Relaxed point defects in MgIn4ON4 (Pmn21)

Each is one defect in a periodic cell, named by the atoms that it adds and removes. Nearby atoms may have rearranged, and its site needn't be the most stable one. Unless it was free, the lattice is the bulk crystal's, which may come from another functional.

One interstitial In atom (In49Mg12N48O12, charge +2, atomic moments summing to 0.7 μB), loosely relaxed in r2SCAN+rVV10:
121
Lattice="0 0 9.7777 10.4643 0 0 0 17.4024 0" pbc="T T T"
In 3.467 4.298 0.023
Mg 0.039 0.788 0.1
In 6.911 14.833 0.07
In 0.03 14.853 0.055
Mg 3.457 0.785 0.156
Mg 6.895 0.773 0.219
In 3.443 14.828 0.185
N 8.713 4.293 1.118
O 1.73 0.767 1.245
O 8.72 0.754 1.162
N 5.254 4.212 1.209
N 1.736 7.824 1.198
N 5.226 7.8 1.201
N 8.711 7.817 1.194
N 1.733 11.376 1.183
N 5.222 11.389 1.207
N 8.707 11.383 1.19
N 8.708 14.944 1.183
O 5.188 0.775 1.275
N 1.736 4.281 1.263
N 5.214 14.97 1.341
N 1.695 14.955 1.354
In 8.782 2.597 2.351
In 5.241 6.029 2.404
In 1.734 6.081 2.429
In 8.703 6.052 2.396
In 1.734 9.605 2.394
In 5.226 9.595 2.391
In 8.714 9.604 2.392
In 1.723 13.11 2.433
In 8.685 13.155 2.397
Mg 8.811 16.545 2.374
In 1.776 2.534 2.478
In 5.226 2.519 2.532
In 5.22 13.139 2.46
Mg 1.776 16.62 2.507
Mg 5.248 16.622 2.543
O 7.101 16.626 3.523
N 7.052 2.476 3.626
N 3.492 6.025 3.649
N 10.441 6.033 3.65
N 3.48 9.597 3.633
N 6.969 9.608 3.638
N 10.455 9.601 3.641
N 10.427 13.119 3.644
O 0.009 16.674 3.598
O 3.498 16.668 3.647
N 3.489 2.407 3.748
N 10.452 2.437 3.656
N 6.973 6.016 3.66
N 3.459 13.143 3.683
N 6.973 13.189 3.692
Mg 7.711 0.816 4.464
Mg 0.264 0.827 4.839
In 0.005 4.251 4.832
In 3.465 4.253 4.849
In 3.487 7.823 4.833
In 6.971 7.823 4.831
In 10.453 7.826 4.844
In 0.023 14.856 4.827
In 6.981 4.235 4.86
In 3.474 11.349 4.865
In 6.972 11.374 4.857
In 10.445 11.354 4.874
In 3.454 14.891 4.895
In 6.958 14.941 4.925
Mg 3.491 0.771 4.977
O 9.055 0.812 6.035
O 1.785 0.76 6.114
N 1.731 4.228 6.115
N 5.222 4.255 6.093
N 8.73 4.282 6.093
N 1.741 7.824 6.076
N 5.228 7.825 6.075
N 8.707 7.838 6.082
N 1.732 11.399 6.108
N 5.223 11.37 6.096
N 8.703 11.395 6.114
N 5.194 14.993 6.136
N 8.74 14.997 6.095
N 1.705 15.056 6.143
O 4.852 0.686 6.463
In 6.9 0.396 7.024
Mg 9.419 16.544 7.112
In 1.746 6.054 7.279
In 5.218 6.069 7.279
In 8.721 6.082 7.289
In 1.737 9.603 7.293
In 5.227 9.592 7.293
In 8.705 9.607 7.299
In 5.219 13.148 7.281
In 1.743 13.2 7.284
In 8.707 13.186 7.295
In 1.754 2.52 7.406
In 5.047 2.651 7.442
In 8.862 2.656 7.401
Mg 1.805 16.647 7.442
Mg 4.773 16.354 7.57
N 6.976 2.239 8.45
N 3.483 6.033 8.538
N 6.964 5.992 8.518
N 0.004 6.054 8.521
N 3.482 9.601 8.533
N 6.962 9.573 8.542
N 10.454 9.602 8.529
N 6.957 13.163 8.529
N 10.463 13.181 8.521
N 3.481 13.208 8.552
O 0.149 16.66 8.594
N 0.036 2.43 8.661
N 3.419 2.444 8.724
O 3.279 16.601 8.735
O 6.471 16.653 8.724
In 6.956 4.209 9.696
In 0.05 4.302 9.74
In 3.481 7.826 9.736
In 6.967 7.79 9.734
In 10.46 7.832 9.734
In 3.484 11.383 9.725
In 6.961 11.36 9.729
In 10.452 11.382 9.72

O in place of one N atom (In48Mg12N47O13, charge +1), relaxed in r2SCAN+rVV10:
120
Lattice="0 0 9.7777 10.4643 0 0 0 17.4024 0" pbc="T T T"
In 3.485 14.9 0.025
In 6.976 14.899 0.025
In 10.462 14.902 0.025
Mg 3.493 0.758 0.063
Mg 6.97 0.758 0.062
Mg 10.462 0.762 0.059
O 5.233 0.747 1.19
O 1.731 0.761 1.206
O 8.738 0.762 1.205
N 1.727 4.226 1.24
N 5.231 4.216 1.242
N 8.736 4.226 1.241
N 1.74 7.807 1.211
N 5.23 7.801 1.211
N 8.72 7.807 1.211
N 1.74 11.387 1.21
N 5.23 11.381 1.207
N 8.719 11.387 1.21
N 1.74 15.007 1.245
N 5.23 15 1.241
N 8.719 15.007 1.245
In 1.751 6.04 2.415
In 5.23 6.028 2.417
In 8.71 6.04 2.415
In 1.744 9.602 2.405
In 5.231 9.597 2.403
In 8.718 9.603 2.405
In 1.742 13.186 2.398
In 5.23 13.181 2.395
In 8.717 13.186 2.398
In 1.809 2.497 2.451
In 5.232 2.479 2.497
In 8.656 2.497 2.451
Mg 1.749 16.613 2.507
Mg 5.233 16.61 2.504
Mg 8.716 16.612 2.508
N 3.486 13.17 3.65
N 6.972 13.17 3.65
O 0.001 16.705 3.616
O 3.49 16.654 3.62
O 6.976 16.653 3.619
O 0 2.415 3.705
N 3.477 2.394 3.728
N 6.987 2.393 3.728
N 3.486 6.011 3.67
N 6.974 6.011 3.67
N 10.462 6.007 3.656
N 3.487 9.588 3.654
N 6.973 9.588 3.654
N 10.463 9.593 3.653
N 10.462 13.186 3.652
In 3.488 11.379 4.847
In 6.973 11.379 4.847
In 10.463 11.388 4.845
In 3.497 4.226 4.867
In 6.965 4.226 4.867
In 10.463 4.295 4.909
In 3.491 7.81 4.858
In 6.971 7.81 4.858
In 10.463 7.818 4.856
In 3.49 14.897 4.918
In 6.971 14.897 4.917
In 10.463 14.92 4.915
Mg 0.001 0.785 4.958
Mg 3.492 0.753 4.962
Mg 6.975 0.753 4.962
O 5.233 0.748 6.075
O 1.729 0.767 6.053
O 8.736 0.766 6.053
N 1.741 4.208 6.108
N 5.23 4.219 6.124
N 8.719 4.208 6.108
N 1.742 7.799 6.102
N 5.23 7.799 6.111
N 8.719 7.799 6.102
N 1.741 11.385 6.095
N 5.23 11.381 6.098
N 8.718 11.385 6.095
N 1.742 15.009 6.13
N 5.23 14.999 6.138
N 8.718 15.009 6.13
In 1.747 6.026 7.307
In 5.231 6.021 7.313
In 8.714 6.025 7.307
In 1.742 9.601 7.292
In 5.231 9.599 7.296
In 8.719 9.601 7.292
In 1.741 13.186 7.283
In 5.23 13.179 7.289
In 8.719 13.186 7.283
In 1.747 2.484 7.391
In 5.232 2.483 7.387
In 8.717 2.484 7.391
Mg 1.739 16.625 7.384
Mg 5.232 16.615 7.392
Mg 8.725 16.624 7.384
N 3.484 9.59 8.542
N 6.976 9.59 8.542
N 10.462 9.592 8.54
N 3.483 13.17 8.538
N 6.977 13.17 8.538
N 10.462 13.173 8.538
O -0.001 16.659 8.505
O 3.482 16.657 8.504
O 6.982 16.657 8.504
N -0.001 2.399 8.604
N 3.486 2.397 8.609
N 6.977 2.397 8.609
N 3.483 6.003 8.563
N 6.978 6.003 8.563
N 10.462 6.01 8.551
In -0.001 4.221 9.739
In 3.487 7.81 9.741
In 6.975 7.81 9.741
In 10.463 7.811 9.738
In 3.485 11.38 9.736
In 6.976 11.38 9.736
In 10.463 11.382 9.735
In 3.491 4.214 9.756
In 6.971 4.214 9.757

O in place of one Mg atom (In48Mg11N48O13, charge -2), loosely relaxed in r2SCAN+rVV10:
120
Lattice="0 0 9.7777 10.4643 0 0 0 17.4024 0" pbc="T T T"
Mg 3.542 0.756 0.029
Mg 6.928 0.754 0.029
In 0 4.392 0.045
In 3.477 14.935 0.038
In 6.995 14.934 0.039
In 0.003 15.08 0.001
O 5.234 0.744 1.141
N 5.228 4.208 1.209
N 1.76 4.258 1.234
N 8.7 4.26 1.23
N 1.743 7.812 1.24
N 5.229 7.79 1.232
N 8.717 7.811 1.24
N 1.74 11.368 1.231
N 5.232 11.361 1.214
N 8.724 11.366 1.231
N 5.235 14.993 1.241
N 1.737 14.982 1.253
N 8.734 14.979 1.254
O 2.209 0.673 1.4
O 8.245 0.661 1.413
In 1.724 2.409 2.374
In 8.75 2.405 2.36
In 1.756 6.02 2.443
In 5.227 5.985 2.417
In 8.702 6.019 2.442
In 1.743 9.599 2.436
In 5.231 9.585 2.421
In 8.719 9.597 2.435
In 1.732 13.186 2.397
In 5.233 13.177 2.383
In 8.735 13.183 2.398
In 5.234 2.45 2.477
Mg 1.791 16.594 2.524
Mg 5.237 16.639 2.475
Mg 8.681 16.588 2.529
N 3.493 13.138 3.637
N 6.973 13.136 3.637
O 0.004 16.622 3.627
N 0 2.382 3.653
N 3.476 2.425 3.694
N 6.995 2.425 3.689
N 3.495 6.022 3.687
N 6.961 6.022 3.685
N 10.461 6.013 3.676
N 3.492 9.591 3.678
N 6.97 9.589 3.678
N 10.463 9.589 3.686
N 0.002 13.154 3.668
O 3.541 16.597 3.663
O 6.927 16.592 3.666
In 6.978 4.194 4.847
In 10.46 4.169 4.818
Mg 0.003 0.767 4.917
Mg 3.496 0.772 4.904
Mg 6.971 0.77 4.899
In 3.475 4.195 4.853
In 3.495 7.803 4.872
In 6.965 7.801 4.873
In 10.462 7.792 4.873
In 0.001 11.383 4.877
In 3.489 11.382 4.87
In 6.976 11.38 4.87
In 0.003 14.9 4.937
In 3.515 14.867 4.915
In 6.954 14.863 4.917
O 1.762 0.73 6.022
O 5.234 0.737 6.038
O 8.705 0.727 6.019
N 1.719 4.221 6.117
N 5.228 4.244 6.105
N 8.732 4.222 6.111
N 1.746 7.811 6.113
N 5.23 7.809 6.129
N 8.713 7.808 6.114
N 1.747 11.386 6.127
N 5.232 11.376 6.126
N 8.717 11.385 6.126
N 1.775 14.956 6.106
N 8.694 14.955 6.106
N 5.234 14.95 6.156
In 5.226 2.484 7.332
In 8.699 2.453 7.343
In 1.744 6.013 7.299
In 5.229 6.011 7.313
In 8.715 6.01 7.301
In 1.744 9.595 7.311
In 5.231 9.592 7.322
In 8.719 9.594 7.311
In 1.732 13.198 7.324
In 5.234 13.172 7.334
In 8.736 13.197 7.324
Mg 1.751 16.6 7.346
Mg 8.722 16.601 7.347
In 1.742 2.452 7.358
Mg 5.237 16.605 7.351
O 0.005 16.458 8.224
N 10.462 6.11 8.538
O 3.512 16.631 8.461
O 6.962 16.63 8.461
N 3.491 2.392 8.558
N 6.959 2.39 8.558
N 3.482 6.009 8.56
N 6.976 6.009 8.56
N 3.484 9.581 8.567
N 6.979 9.58 8.566
N 10.463 9.626 8.558
N 0.001 13.207 8.59
N 3.483 13.166 8.574
N 6.984 13.165 8.573
N 10.44 2.578 8.672
In 3.481 4.188 9.738
In 6.977 4.187 9.737
O 10.425 1.762 9.754
In 3.483 7.788 9.761
In 6.977 7.788 9.761
In 10.463 7.859 9.77
In 0 11.419 9.753
In 3.48 11.374 9.757
In 6.985 11.374 9.757

O in place of one Mg atom (In48Mg11N48O13, charge -1, atomic moments summing to 0.8 μB), loosely relaxed in r2SCAN+rVV10:
120
Lattice="0 0 9.7777 10.4643 0 0 0 17.4024 0" pbc="T T T"
Mg 3.527 0.749 0.04
Mg 6.935 0.748 0.04
In 3.476 14.921 0.031
In 6.99 14.921 0.031
In 10.462 4.402 0.067
O 5.231 0.749 1.152
N 1.755 4.244 1.247
N 5.229 4.2 1.22
N 8.704 4.243 1.247
N 1.742 7.809 1.243
N 5.23 7.785 1.24
N 8.719 7.807 1.244
N 1.739 11.37 1.222
N 5.23 11.356 1.206
N 8.722 11.368 1.223
N 1.735 14.991 1.244
N 5.232 14.99 1.235
N 8.729 14.989 1.244
O 2.135 0.719 1.37
O 8.324 0.714 1.371
In 1.74 2.429 2.436
In 8.726 2.425 2.432
In 1.757 6.025 2.449
In 5.231 5.985 2.425
In 8.705 6.023 2.449
In 1.743 9.604 2.432
In 5.231 9.588 2.42
In 8.719 9.603 2.432
In 1.73 13.19 2.387
In 5.231 13.171 2.375
In 8.733 13.188 2.387
In 5.233 2.45 2.494
Mg 1.779 16.61 2.503
Mg 5.234 16.627 2.474
Mg 8.688 16.607 2.504
N 3.49 13.136 3.626
N 6.971 13.135 3.626
O 0.001 16.629 3.616
O 3.533 16.608 3.647
O 6.934 16.607 3.649
N -0.001 2.392 3.688
N 3.487 2.424 3.727
N 6.979 2.424 3.727
N 3.496 6.017 3.694
N 6.965 6.015 3.694
N 10.462 6.016 3.683
N 3.491 9.587 3.675
N 6.97 9.586 3.675
N 10.463 9.59 3.681
N 10.463 13.156 3.656
In 10.463 4.189 4.832
Mg 0.002 0.751 4.918
Mg 3.506 0.755 4.913
Mg 6.963 0.755 4.914
In 3.489 4.206 4.871
In 6.974 4.205 4.871
In 3.496 7.807 4.875
In 6.965 7.806 4.875
In 10.462 7.803 4.874
In -0.001 11.387 4.868
In 3.487 11.382 4.862
In 6.975 11.381 4.862
In -0.001 14.898 4.924
In 3.511 14.864 4.898
In 6.952 14.863 4.899
O 1.758 0.723 6.028
O 8.711 0.726 6.032
O 5.234 0.736 6.058
N 1.72 4.225 6.132
N 5.231 4.244 6.133
N 8.742 4.226 6.134
N 1.746 7.807 6.115
N 5.23 7.803 6.132
N 8.714 7.807 6.115
N 1.745 11.383 6.117
N 5.231 11.373 6.116
N 8.716 11.383 6.118
N 1.772 14.955 6.091
N 5.231 14.955 6.141
N 8.69 14.955 6.091
In 1.791 2.442 7.307
In 8.67 2.445 7.308
In 5.231 2.479 7.348
In 1.747 6.026 7.314
In 5.23 6.019 7.331
In 8.713 6.027 7.315
In 1.744 9.6 7.309
In 5.231 9.594 7.318
In 8.718 9.6 7.309
In 1.73 13.196 7.311
In 5.231 13.171 7.318
In 8.733 13.196 7.312
Mg 1.751 16.581 7.348
Mg 8.717 16.581 7.348
Mg 5.234 16.593 7.359
O 0.002 16.453 8.218
O 3.507 16.633 8.466
O 6.959 16.633 8.466
N 3.482 2.391 8.569
N 6.978 2.391 8.57
N 3.48 6.006 8.575
N 6.979 6.007 8.576
N 10.462 6.097 8.551
N 3.484 9.576 8.563
N 6.977 9.576 8.564
N 10.463 9.621 8.555
N -0.001 13.203 8.577
N 3.482 13.163 8.56
N 6.98 13.162 8.559
N -0.001 2.567 8.652
O 10.457 1.677 9.646
In 3.479 11.374 9.749
In 6.984 11.374 9.749
In 10.463 11.419 9.747
In 3.48 4.191 9.752
In 6.979 4.192 9.753
In 3.485 7.795 9.768
In 6.977 7.795 9.769
In 10.463 7.863 9.774
In 0 15.068 9.77

O in place of one In atom (In47Mg12N48O13, charge +1), loosely relaxed in r2SCAN+rVV10:
120
Lattice="0 0 9.7777 10.4643 0 0 0 17.4024 0" pbc="T T T"
Mg 3.483 0.785 0.045
Mg 6.975 0.79 0.044
In 7.073 14.941 0.024
O 0.351 14.863 0.304
N 1.342 14.855 1.035
O 1.737 0.688 1.159
O 5.223 0.752 1.155
O 8.709 0.759 1.163
N 1.735 4.234 1.201
N 5.219 4.247 1.198
N 8.706 4.25 1.207
N 1.741 7.802 1.209
N 5.227 7.827 1.22
N 8.715 7.819 1.216
N 1.757 11.346 1.214
N 5.237 11.393 1.222
N 8.72 11.37 1.234
N 5.236 15.015 1.25
N 8.725 14.993 1.351
In 1.737 6.012 2.409
In 5.225 6.028 2.406
In 8.709 6.028 2.41
In 1.746 9.546 2.433
In 5.24 9.603 2.425
In 8.717 9.586 2.426
In 5.253 13.183 2.399
In 8.736 13.163 2.398
In 1.728 2.504 2.454
In 5.224 2.511 2.454
In 8.71 2.509 2.456
In 1.719 12.973 2.526
Mg 5.233 16.658 2.489
Mg 8.737 16.681 2.51
Mg 1.691 16.736 2.575
N 3.489 13.202 3.637
O 3.447 16.634 3.569
O 0.004 16.657 3.628
O 6.968 16.664 3.602
N 3.476 2.4 3.665
N 6.962 2.417 3.673
N 10.454 2.396 3.677
N 3.48 6.023 3.658
N 6.965 6.032 3.66
N 10.456 6.023 3.658
N 0.001 9.61 3.677
N 3.489 9.613 3.673
N 6.98 9.616 3.681
N 6.979 13.186 3.659
N 10.457 13.172 3.694
In 3.474 4.212 4.84
In 6.966 4.223 4.842
In 10.452 4.214 4.844
Mg 3.484 0.791 4.924
Mg 6.969 0.802 4.925
In 3.486 7.801 4.858
In 6.973 7.81 4.858
In 10.458 7.798 4.862
In 3.498 11.382 4.882
In 7.001 11.4 4.872
In 10.451 11.363 4.914
In 3.49 14.923 4.929
In 6.988 14.928 4.91
Mg 10.452 0.799 4.965
In 10.46 14.924 4.952
O 1.762 0.766 6.017
O 5.222 0.754 6.034
O 8.689 0.774 6.025
N 1.733 4.23 6.095
N 5.218 4.235 6.092
N 8.708 4.239 6.095
N 1.74 7.823 6.103
N 5.227 7.818 6.103
N 8.715 7.831 6.108
N 1.75 11.417 6.13
N 5.243 11.404 6.11
N 1.756 15.007 6.137
N 5.235 15.008 6.136
N 8.712 15.018 6.143
N 8.725 11.439 6.164
In 1.735 6.021 7.29
In 5.224 6.023 7.291
In 8.711 6.028 7.291
In 1.743 9.6 7.305
In 5.236 9.595 7.299
In 8.718 9.608 7.312
In 1.726 13.228 7.324
In 5.271 13.191 7.282
In 1.721 2.487 7.36
In 5.219 2.503 7.356
In 8.714 2.495 7.36
In 8.753 13.261 7.367
Mg 1.696 16.657 7.37
Mg 5.266 16.658 7.358
Mg 8.763 16.661 7.386
O 0.008 16.865 8.317
N 3.479 6.023 8.541
N 6.966 6.031 8.543
N 10.455 6.039 8.539
N 3.49 9.596 8.545
N 3.494 13.155 8.547
O 3.493 16.648 8.495
O 6.976 16.657 8.501
N 3.472 2.396 8.574
N 6.962 2.408 8.573
N 10.45 2.444 8.587
N 0.001 9.607 8.553
N 6.971 9.608 8.553
N 0.032 13.157 8.614
N 6.978 13.195 8.575
In 3.477 4.218 9.723
In 6.966 4.226 9.726
In 10.449 4.24 9.732
In 3.49 7.799 9.741
In 6.97 7.809 9.744
In 10.457 7.807 9.742
In 3.508 11.357 9.747
In 6.985 11.384 9.749
In 3.651 14.909 9.662
Mg 10.438 0.737 9.771
In 10.454 11.372 9.765

O in place of one In atom (In47Mg12N48O13, charge -1, atomic moments summing to 1.5 μB), loosely relaxed in r2SCAN+rVV10:
120
Lattice="0 0 9.7777 10.4643 0 0 0 17.4024 0" pbc="T T T"
Mg 3.48 0.756 0.048
Mg 6.987 0.755 0.045
In 7.042 14.909 0.004
O 0.667 15.198 0.593
O 1.749 0.715 1.181
O 5.23 0.741 1.157
O 8.716 0.757 1.173
N 1.741 4.235 1.224
N 5.224 4.232 1.204
N 8.708 4.242 1.225
N 1.739 7.794 1.218
N 5.224 7.798 1.21
N 8.711 7.797 1.221
N 1.74 11.365 1.215
N 5.229 11.375 1.201
N 8.719 11.356 1.217
N 5.241 15 1.228
N 1.74 14.983 1.296
N 8.566 15.02 1.43
In 1.739 6.017 2.425
In 5.226 6.015 2.412
In 8.71 6.022 2.425
In 1.737 9.577 2.415
In 5.231 9.592 2.401
In 8.716 9.588 2.415
In 5.249 13.181 2.379
In 8.734 13.166 2.378
In 1.732 2.489 2.465
In 5.228 2.49 2.456
In 8.72 2.493 2.467
In 1.717 13.069 2.484
Mg 5.244 16.622 2.481
Mg 8.729 16.675 2.533
Mg 1.733 16.705 2.584
N 6.967 13.143 3.648
N 3.5 13.168 3.636
O 3.492 16.65 3.596
O 0.013 16.672 3.643
O 6.948 16.677 3.622
N 3.486 2.398 3.675
N 6.965 2.411 3.678
N 10.46 2.392 3.695
N 3.486 6.007 3.67
N 6.962 6.01 3.671
N 10.457 6.009 3.673
N 3.489 9.584 3.652
N 6.965 9.579 3.657
N 10.46 9.587 3.665
N 10.443 13.152 3.683
Mg 3.502 0.78 4.932
Mg 6.956 0.791 4.932
In 3.477 4.2 4.853
In 6.973 4.206 4.857
In 10.457 4.204 4.86
In 3.482 7.801 4.857
In 6.968 7.802 4.86
In 10.457 7.801 4.864
In 3.491 11.371 4.857
In 6.975 11.372 4.853
In 10.448 11.361 4.896
In 3.489 14.896 4.914
In 6.976 14.895 4.885
In 10.453 14.905 4.934
Mg 10.458 0.782 4.984
O 1.787 0.774 6.013
O 8.669 0.784 6.01
O 5.226 0.757 6.055
N 1.739 4.212 6.112
N 5.223 4.217 6.108
N 8.712 4.214 6.113
N 1.74 7.805 6.107
N 5.223 7.802 6.109
N 8.71 7.804 6.108
N 1.758 11.386 6.095
N 5.227 11.375 6.105
N 8.693 11.382 6.11
N 1.753 14.993 6.111
N 5.233 14.996 6.12
N 8.694 14.994 6.111
In 1.732 6.011 7.295
In 5.224 6.013 7.299
In 8.716 6.012 7.297
In 1.731 9.608 7.299
In 5.227 9.594 7.303
In 8.722 9.603 7.305
In 1.685 13.207 7.328
In 5.241 13.182 7.277
In 8.769 13.212 7.338
In 1.719 2.459 7.38
In 5.227 2.486 7.379
In 8.737 2.461 7.382
Mg 1.683 16.628 7.361
Mg 5.242 16.625 7.362
Mg 8.747 16.635 7.352
O 10.444 16.964 8.198
N 3.477 6.01 8.548
N 6.969 6.011 8.548
N 10.457 6.024 8.549
N 3.479 9.589 8.549
N 6.97 9.587 8.55
N 10.463 13.118 8.539
N 3.484 13.167 8.531
N 6.969 13.17 8.536
O 3.485 16.648 8.481
O 6.966 16.653 8.48
N 3.477 2.39 8.592
N 6.975 2.394 8.59
N 10.461 2.451 8.623
N 10.461 9.569 8.555
In 3.476 4.21 9.736
In 6.976 4.211 9.737
In 3.479 7.799 9.741
In 6.973 7.8 9.743
In 10.455 7.802 9.747
In 3.481 11.382 9.736
In 6.984 11.384 9.735
In 10.453 11.411 9.713
In 3.561 14.908 9.734
Mg 10.453 0.678 9.761
In 10.456 4.239 9.751

O in place of one In atom (In47Mg12N48O13, charge -3), loosely relaxed in r2SCAN+rVV10:
120
Lattice="0 0 9.7777 10.4643 0 0 0 17.4024 0" pbc="T T T"
Mg 10.419 0.625 0.044
In 10.439 4.217 0.014
In 10.462 7.798 0.002
In 7.092 14.925 0.033
Mg 3.466 0.715 0.06
Mg 6.976 0.73 0.062
In 3.441 14.883 0.05
O 5.218 0.747 1.172
O 1.727 0.755 1.179
O 8.675 0.796 1.23
N 5.214 4.23 1.235
N 5.23 7.787 1.235
N 1.761 11.353 1.222
N 5.256 11.366 1.189
N 8.742 11.357 1.219
N 5.262 14.992 1.182
N 1.725 4.226 1.262
N 8.696 4.241 1.271
N 1.742 7.784 1.255
N 8.715 7.791 1.253
N 1.85 15.032 1.339
N 8.613 15.032 1.405
In 1.732 13.236 2.331
In 5.219 6.014 2.444
In 1.75 9.605 2.429
In 5.242 9.607 2.407
In 8.729 9.609 2.428
In 5.266 13.203 2.356
In 8.775 13.223 2.35
In 1.709 2.461 2.494
In 5.217 2.475 2.475
In 8.703 2.489 2.521
In 1.733 6.012 2.459
In 8.706 6.024 2.464
Mg 1.739 16.61 2.5
Mg 5.246 16.586 2.462
Mg 8.731 16.637 2.522
N 3.523 13.102 3.61
N 6.991 13.117 3.635
O 3.535 16.684 3.614
O 6.941 16.695 3.634
N 3.475 2.419 3.691
N 6.94 2.423 3.72
N 10.447 2.393 3.746
N 3.481 5.997 3.706
N 6.955 6.008 3.708
N 10.453 6.002 3.714
N 0.007 9.573 3.68
N 3.507 9.558 3.663
N 6.974 9.568 3.667
N 0.027 13.13 3.656
O 0.013 16.686 3.66
In 3.515 11.373 4.846
In 3.529 14.861 4.819
In 7.002 14.882 4.849
Mg 3.522 0.784 4.916
In 3.462 4.193 4.894
In 6.954 4.209 4.898
In 10.45 4.198 4.902
In 3.487 7.803 4.885
In 6.971 7.812 4.887
In 10.462 7.81 4.891
In 0.017 11.385 4.878
In 6.988 11.379 4.858
In 0.022 14.885 4.892
Mg 6.942 0.781 4.95
Mg 10.459 0.751 5.012
O 1.822 0.785 6.014
O 8.648 0.782 6.047
O 5.219 0.765 6.074
N 1.745 7.786 6.136
N 5.228 7.794 6.141
N 8.714 7.799 6.135
N 1.785 11.348 6.089
N 5.248 11.362 6.118
N 8.718 11.372 6.099
N 1.807 14.948 6.055
N 5.252 14.991 6.081
N 8.724 14.999 6.083
N 1.727 4.193 6.164
N 5.207 4.212 6.153
N 8.699 4.215 6.152
In 1.728 6.004 7.334
In 5.218 6.013 7.338
In 8.714 6.018 7.332
In 1.74 9.607 7.318
In 5.238 9.604 7.326
In 8.742 9.621 7.317
In 1.739 13.186 7.312
In 5.263 13.2 7.278
In 8.796 13.224 7.324
Mg 1.917 16.571 7.253
In 1.697 2.426 7.426
In 5.208 2.464 7.414
In 8.71 2.456 7.41
Mg 5.241 16.592 7.36
Mg 8.689 16.599 7.372
O 0.18 17.151 7.904
N 0.036 13.055 8.478
N 3.524 13.16 8.518
N 7.003 13.182 8.52
O 3.53 16.647 8.463
O 6.912 16.672 8.463
N 3.46 2.382 8.628
N 6.957 2.398 8.626
N 3.473 6.001 8.587
N 6.967 6.01 8.583
N 10.452 6.005 8.588
N 0.008 9.547 8.575
N 3.49 9.573 8.568
N 6.99 9.582 8.565
N 10.426 2.419 8.667
O 9.858 16.33 8.966
In 0.022 11.416 9.727
In 3.493 11.397 9.74
In 7.014 11.411 9.731
In 3.46 4.198 9.773
In 6.968 4.21 9.774
In 3.478 7.803 9.773
In 6.98 7.811 9.77

O in place of one In atom (In47Mg12N48O13, charge -2, atomic moments summing to 0.7 μB), loosely relaxed in r2SCAN+rVV10:
120
Lattice="0 0 9.7777 10.4643 0 0 0 17.4024 0" pbc="T T T"
Mg 10.41 0.664 0.047
In 10.437 4.22 0.002
In 3.465 14.88 0.034
Mg 3.462 0.726 0.063
Mg 6.969 0.749 0.061
O 1.717 0.749 1.179
O 5.214 0.744 1.174
O 8.667 0.798 1.233
N 1.723 4.226 1.249
N 5.213 4.231 1.226
N 1.744 7.784 1.245
N 5.232 7.79 1.227
N 8.717 7.795 1.244
N 1.763 11.348 1.222
N 5.259 11.365 1.189
N 8.744 11.356 1.213
N 5.281 14.991 1.203
N 8.695 4.245 1.259
N 1.921 15.02 1.395
N 8.526 15.019 1.454
In 1.734 6.009 2.45
In 5.22 6.014 2.435
In 1.753 9.59 2.427
In 5.244 9.598 2.405
In 8.733 9.598 2.425
In 1.744 13.192 2.354
In 5.264 13.185 2.362
In 8.774 13.161 2.386
In 1.707 2.473 2.49
In 5.214 2.484 2.473
In 8.697 2.506 2.518
In 8.708 6.026 2.456
Mg 1.74 16.639 2.521
Mg 5.244 16.601 2.475
Mg 8.73 16.679 2.547
N 3.527 13.105 3.618
N 6.992 13.133 3.639
O 3.53 16.68 3.619
O 6.95 16.684 3.635
N 3.47 2.416 3.687
N 6.937 2.421 3.717
N 10.443 2.391 3.738
N 3.481 5.997 3.696
N 6.956 6.012 3.698
N 10.455 6.003 3.704
N 0.01 9.579 3.678
N 3.508 9.561 3.662
N 6.979 9.577 3.663
N 0.031 13.14 3.66
O 0.012 16.678 3.655
In 3.53 14.863 4.83
Mg 3.516 0.789 4.921
In 3.461 4.195 4.885
In 6.951 4.213 4.889
In 10.449 4.201 4.894
In 0.001 7.805 4.885
In 3.488 7.796 4.878
In 6.973 7.811 4.879
In 0.023 11.378 4.882
In 3.515 11.363 4.851
In 6.994 11.376 4.859
In 0.028 14.89 4.911
In 7.003 14.887 4.875
Mg 6.943 0.785 4.951
Mg 10.458 0.757 5.009
O 1.813 0.773 6.02
O 8.651 0.776 6.047
O 5.216 0.763 6.071
N 5.205 4.215 6.143
N 8.697 4.22 6.14
N 1.747 7.788 6.129
N 5.23 7.796 6.131
N 8.716 7.805 6.126
N 1.786 11.356 6.096
N 5.253 11.364 6.114
N 8.724 11.38 6.101
N 1.811 14.943 6.067
N 5.25 14.991 6.094
N 8.73 14.998 6.097
N 1.725 4.193 6.154
In 1.729 6.003 7.326
In 5.219 6.014 7.329
In 8.713 6.021 7.323
In 1.744 9.599 7.314
In 5.241 9.597 7.319
In 8.743 9.616 7.312
In 1.738 13.183 7.321
In 5.261 13.191 7.272
In 8.809 13.217 7.327
Mg 1.919 16.57 7.262
In 1.697 2.434 7.419
In 5.205 2.474 7.406
In 8.704 2.468 7.398
Mg 5.237 16.604 7.359
Mg 8.693 16.607 7.378
O 0.179 17.108 7.938
N 0.039 13.069 8.501
N 3.528 13.16 8.526
N 7.007 13.175 8.516
O 3.53 16.635 8.481
O 6.908 16.671 8.471
N 3.458 2.379 8.622
N 6.953 2.4 8.616
N 3.473 6.002 8.577
N 6.968 6.013 8.573
N 10.451 6.008 8.578
N 0.01 9.55 8.569
N 3.493 9.575 8.563
N 6.991 9.585 8.558
N 10.421 2.42 8.653
O 9.83 16.353 9.008
In 0.028 11.405 9.72
In 3.496 11.386 9.739
In 7.013 11.398 9.727
In 3.46 4.199 9.765
In 6.966 4.214 9.764
In -0.001 7.795 9.772
In 3.481 7.798 9.766
In 6.982 7.808 9.762
In 7.055 14.921 9.754
